Relaxed structures: Cmc21 Bi2GeO5(100) on F-43m ZnSe(110)

3 cells of Bi2GeO5(100) on 4 of ZnSe(110), with [010] along [001]; the film is strained by +2.9% and −0.6% in the plane and −0.9% along its normal. The learned potential PET-MAD placed the film on the substrate, for up to three pairs of terminations. DFT then relaxed up to 6 Å on each side of the interface, with the rest of the substrate held and the rest of the film rigid, and the same atoms of each slab alone.

The interface (36 Bi, 18 Ge, 90 O, 40 Se and 40 Zn atoms), relaxed in r2SCAN+rVV10:
224
Lattice="0 5.6447 0 -15.9657 0 0 0 0 56" pbc="T T F"
Se -11.977 4.357 6.762
Se -7.986 4.357 6.762
Se -3.995 4.357 6.762
Se -0.003 4.357 6.762
Zn -13.975 3.236 7.395
Zn -9.983 3.236 7.395
Zn -5.992 3.236 7.395
Zn -2 3.236 7.395
Zn -11.973 5.633 8.831
Zn -7.982 5.633 8.831
Zn -3.991 5.633 8.831
Zn 0.001 5.633 8.831
Se -13.971 1.408 8.932
Se -9.979 1.408 8.932
Se -5.988 1.408 8.932
Se -1.996 1.408 8.932
Zn -13.969 2.833 10.931
Zn -9.977 2.833 10.931
Zn -5.986 2.833 10.931
Zn -1.994 2.833 10.931
Se -11.974 4.252 10.887
Se -7.982 4.252 10.887
Se -3.991 4.252 10.887
Se 0 4.252 10.887
Zn -11.974 0 12.9
Zn -7.983 0 12.9
Zn -3.991 0 12.9
Zn 0 0 12.9
Se -13.97 1.411 12.9
Se -9.979 1.411 12.9
Se -5.987 1.411 12.9
Se -1.996 1.411 12.9
Zn -13.97 2.822 14.896
Zn -9.979 2.822 14.896
Zn -5.987 2.822 14.896
Zn -1.996 2.822 14.896
Se -11.974 4.234 14.896
Se -7.983 4.234 14.896
Se -3.991 4.234 14.896
Se 0 4.234 14.896
Zn -11.974 0 16.892
Zn -7.983 0 16.892
Zn -3.991 0 16.892
Zn 0 0 16.892
Se -13.97 1.411 16.892
Se -9.979 1.411 16.892
Se -5.987 1.411 16.892
Se -1.996 1.411 16.892
Zn -13.97 2.822 18.887
Zn -9.979 2.822 18.887
Zn -5.987 2.822 18.887
Zn -1.996 2.822 18.887
Se -11.974 4.234 18.887
Se -7.983 4.234 18.887
Se -3.991 4.234 18.887
Se 0 4.234 18.887
Zn -12.015 0.059 20.831
Zn -7.984 0.011 20.861
Zn -3.968 0.016 20.854
Se -9.979 1.424 20.875
Se -5.989 1.401 20.868
Se -1.96 1.387 20.893
Se -13.994 1.458 20.928
Zn -15.938 5.605 20.923
Se -3.951 4.073 22.716
Zn -10.01 2.927 22.793
Se -12.011 4.303 22.808
Zn -1.912 2.728 22.948
Zn -6.009 2.793 22.874
Se -7.968 4.274 22.881
Zn -13.981 2.841 22.99
Se -0.003 4.242 22.963
Zn -3.824 5.503 24.581
Zn -11.899 0.158 24.678
Zn -8.292 0.119 24.763
Se -5.915 1.2 24.757
Se -10.046 1.74 24.878
Se -2.022 1.428 25.018
Se -13.98 1.534 25.051
Zn -15.809 5.496 25.093
O -3.886 4.476 26.289
O -11.6 4.636 26.291
O -1.004 4.382 26.361
O -14.392 4.563 26.409
O -8.649 4.91 26.479
Bi -4.563 2.55 26.832
O -6.43 3.353 27.044
Bi -10.034 3.647 27.333
Bi -15.565 3.285 27.491
Bi -2.416 5.28 27.645
Bi -12.952 5.511 27.643
Bi -6.889 5.194 27.785
O -2.371 3.305 28.559
O -13.305 3.562 28.701
O -15.932 5.215 28.817
O -10.745 5.271 28.783
O -4.811 5.169 28.914
O -8.026 3.991 29.181
O -8.556 1.237 29.826
O -5.875 2.034 29.932
O -11.195 2.125 30.023
Ge -10.209 0.617 30.101
O -13.843 1.144 30.102
Ge -12.879 2.672 30.139
Ge -15.533 0.538 30.198
Ge -4.821 0.612 30.247
O -0.488 2.077 30.202
Ge -7.534 2.661 30.195
Ge -2.169 2.681 30.167
O -3.142 1.207 30.312
O -2.469 3.611 31.587
O -13.107 3.456 31.666
O -10.362 5.57 31.689
O -7.682 3.188 31.843
O -15.728 5.461 31.758
O -5.147 5.553 31.797
Bi -12.658 0.063 32.777
Bi -7.337 0.063 32.777
Bi -2.015 0.063 32.777
Bi -15.321 3.229 32.778
Bi -9.999 3.229 32.778
Bi -4.677 3.229 32.778
O -11.467 1.582 34.042
O -6.145 1.582 34.042
O -0.823 1.582 34.042
O -14.128 1.716 34.045
O -8.806 1.716 34.045
O -3.484 1.716 34.045
O -11.465 4.404 34.053
O -6.143 4.404 34.053
O -0.822 4.404 34.053
O -14.128 4.535 34.051
O -8.806 4.535 34.051
O -3.484 4.535 34.051
Bi -15.32 0.407 35.314
Bi -9.998 0.407 35.314
Bi -4.676 0.407 35.314
Bi -12.659 2.887 35.317
Bi -7.337 2.887 35.317
Bi -2.015 2.887 35.317
O -13.13 0.686 36.423
O -7.808 0.686 36.423
O -2.487 0.686 36.423
O -15.793 2.608 36.422
O -10.471 2.608 36.422
O -5.149 2.608 36.422
Ge -15.52 3.422 37.928
Ge -10.198 3.422 37.928
Ge -4.876 3.422 37.928
O -13.823 3.996 37.932
O -8.501 3.996 37.932
O -3.179 3.996 37.932
O -11.163 4.942 37.931
O -5.841 4.942 37.931
O -0.519 4.942 37.931
Ge -12.859 5.517 37.929
Ge -7.537 5.517 37.929
Ge -2.215 5.517 37.929
O -13.131 0.69 39.433
O -7.809 0.69 39.433
O -2.487 0.69 39.433
O -15.793 2.604 39.431
O -10.472 2.604 39.431
O -5.15 2.604 39.431
Bi -15.321 0.406 40.541
Bi -9.999 0.406 40.541
Bi -4.677 0.406 40.541
Bi -12.658 2.885 40.54
Bi -7.337 2.885 40.54
Bi -2.015 2.885 40.54
O -11.465 1.582 41.816
O -6.143 1.582 41.816
O -0.822 1.582 41.816
O -14.128 1.712 41.814
O -8.806 1.712 41.814
O -3.484 1.712 41.814
O -11.467 4.404 41.805
O -6.145 4.404 41.805
O -0.823 4.404 41.805
O -14.128 4.539 41.808
O -8.806 4.539 41.808
O -3.484 4.539 41.808
Bi -12.659 0.065 43.08
Bi -7.337 0.065 43.08
Bi -2.015 0.065 43.08
Bi -15.32 3.229 43.077
Bi -9.998 3.229 43.077
Bi -4.676 3.229 43.077
O -15.712 0.006 44.076
O -10.39 0.006 44.076
O -5.068 0.006 44.076
O -13.048 3.292 44.073
O -7.726 3.292 44.073
O -2.405 3.292 44.073
Ge -15.571 0.585 45.709
Ge -10.249 0.585 45.709
Ge -4.927 0.585 45.709
Ge -12.91 2.715 45.707
Ge -7.588 2.715 45.707
Ge -2.266 2.715 45.707
O -13.937 1.254 45.983
O -8.615 1.254 45.983
O -3.293 1.254 45.983
O -11.279 2.044 45.988
O -5.957 2.044 45.988
O -0.635 2.044 45.988
O -13.384 3.946 46.832
O -8.062 3.946 46.832
O -2.74 3.946 46.832
O -10.723 4.995 46.831
O -5.401 4.995 46.831
O -0.079 4.995 46.831
Bi -15.306 3.446 48.305
Bi -9.984 3.446 48.305
Bi -4.662 3.446 48.305
Bi -12.646 5.498 48.302
Bi -7.325 5.498 48.302
Bi -2.003 5.498 48.302
O -11.805 3.871 49.215
O -6.483 3.871 49.215
O -1.161 3.871 49.215
O -14.466 5.073 49.216
O -9.144 5.073 49.216
O -3.822 5.073 49.216

The strained slab of Cmc21 Bi2GeO5(100) alone (36 Bi, 18 Ge and 90 O atoms), relaxed in r2SCAN+rVV10:
144
Lattice="0 5.6447 0 -15.9657 0 0 0 0 36" pbc="T T F"
O -4.013 4.281 6.623
O -8.6 4.488 6.593
O -11.577 3.939 6.769
O -14.43 4.952 6.804
O -1.243 3.645 6.87
Bi -4.192 2.261 7.103
O -6.178 2.62 7.283
Bi -6.682 4.685 7.413
Bi -12.608 5.441 7.699
Bi -15.33 3.4 7.781
Bi -9.849 3.425 7.802
Bi -2.435 5.013 7.816
O -4.807 0.311 8.733
O -3.094 3.243 8.989
O -10.447 5.171 9.026
O -13.287 3.918 9.195
O -7.655 4.037 9.249
O -0.177 4.928 9.199
O -13.965 1.239 9.945
O -0.653 1.976 10.032
O -8.53 1.399 10.138
O -11.261 2.016 10.07
Ge -15.573 0.52 10.299
Ge -10.127 0.632 10.327
Ge -12.899 2.657 10.332
Ge -4.897 0.68 10.403
Ge -2.277 2.574 10.414
Ge -7.472 2.803 10.455
O -5.828 2.182 10.618
O -3.212 1.129 10.816
O -5.316 5.253 11.694
O -2.324 3.558 11.823
O -15.63 0.001 11.949
O -10.356 5.612 11.912
O -13.06 3.219 11.963
O -7.831 3.458 12.021
Bi -12.638 0.065 12.984
Bi -7.316 0.065 12.984
Bi -1.994 0.065 12.984
Bi -15.3 3.23 12.985
Bi -9.979 3.23 12.985
Bi -4.657 3.23 12.985
O -11.446 1.584 14.249
O -6.124 1.584 14.249
O -0.802 1.584 14.249
O -14.107 1.718 14.252
O -8.785 1.718 14.252
O -3.463 1.718 14.252
O -11.445 4.406 14.26
O -6.123 4.406 14.26
O -0.801 4.406 14.26
O -14.107 4.537 14.258
O -8.785 4.537 14.258
O -3.463 4.537 14.258
Bi -15.299 0.409 15.521
Bi -9.977 0.409 15.521
Bi -4.655 0.409 15.521
Bi -12.638 2.889 15.524
Bi -7.316 2.889 15.524
Bi -1.994 2.889 15.524
O -13.11 0.688 16.63
O -7.788 0.688 16.63
O -2.466 0.688 16.63
O -15.772 2.61 16.629
O -10.45 2.61 16.629
O -5.128 2.61 16.629
Ge -15.499 3.423 18.135
Ge -10.177 3.423 18.135
Ge -4.855 3.423 18.135
O -13.802 3.998 18.14
O -8.48 3.998 18.14
O -3.158 3.998 18.14
O -11.142 4.944 18.138
O -5.82 4.944 18.138
O -0.498 4.944 18.138
Ge -12.838 5.519 18.136
Ge -7.516 5.519 18.136
Ge -2.194 5.519 18.136
O -13.11 0.692 19.64
O -7.788 0.692 19.64
O -2.466 0.692 19.64
O -15.773 2.606 19.639
O -10.451 2.606 19.639
O -5.129 2.606 19.639
Bi -15.3 0.408 20.748
Bi -9.979 0.408 20.748
Bi -4.657 0.408 20.748
Bi -12.638 2.887 20.747
Bi -7.316 2.887 20.747
Bi -1.994 2.887 20.747
O -11.445 1.584 22.023
O -6.123 1.584 22.023
O -0.801 1.584 22.023
O -14.107 1.714 22.021
O -8.785 1.714 22.021
O -3.463 1.714 22.021
O -11.446 4.406 22.012
O -6.124 4.406 22.012
O -0.802 4.406 22.012
O -14.107 4.54 22.015
O -8.785 4.54 22.015
O -3.463 4.54 22.015
Bi -12.638 0.067 23.287
Bi -7.316 0.067 23.287
Bi -1.994 0.067 23.287
Bi -15.299 3.231 23.284
Bi -9.977 3.231 23.284
Bi -4.655 3.231 23.284
O -15.691 0.008 24.283
O -10.369 0.008 24.283
O -5.047 0.008 24.283
O -13.028 3.293 24.281
O -7.706 3.293 24.281
O -2.384 3.293 24.281
Ge -15.55 0.586 25.916
Ge -10.229 0.586 25.916
Ge -4.907 0.586 25.916
Ge -12.889 2.717 25.915
Ge -7.567 2.717 25.915
Ge -2.245 2.717 25.915
O -13.916 1.256 26.19
O -8.594 1.256 26.19
O -3.272 1.256 26.19
O -11.258 2.045 26.195
O -5.936 2.045 26.195
O -0.614 2.045 26.195
O -13.363 3.948 27.039
O -8.041 3.948 27.039
O -2.719 3.948 27.039
O -10.702 4.997 27.038
O -5.38 4.997 27.038
O -0.058 4.997 27.038
Bi -15.285 3.448 28.512
Bi -9.963 3.448 28.512
Bi -4.641 3.448 28.512
Bi -12.626 5.5 28.509
Bi -7.304 5.5 28.509
Bi -1.982 5.5 28.509
O -11.784 3.872 29.422
O -6.462 3.872 29.422
O -1.141 3.872 29.422
O -14.445 5.075 29.424
O -9.123 5.075 29.424
O -3.801 5.075 29.424
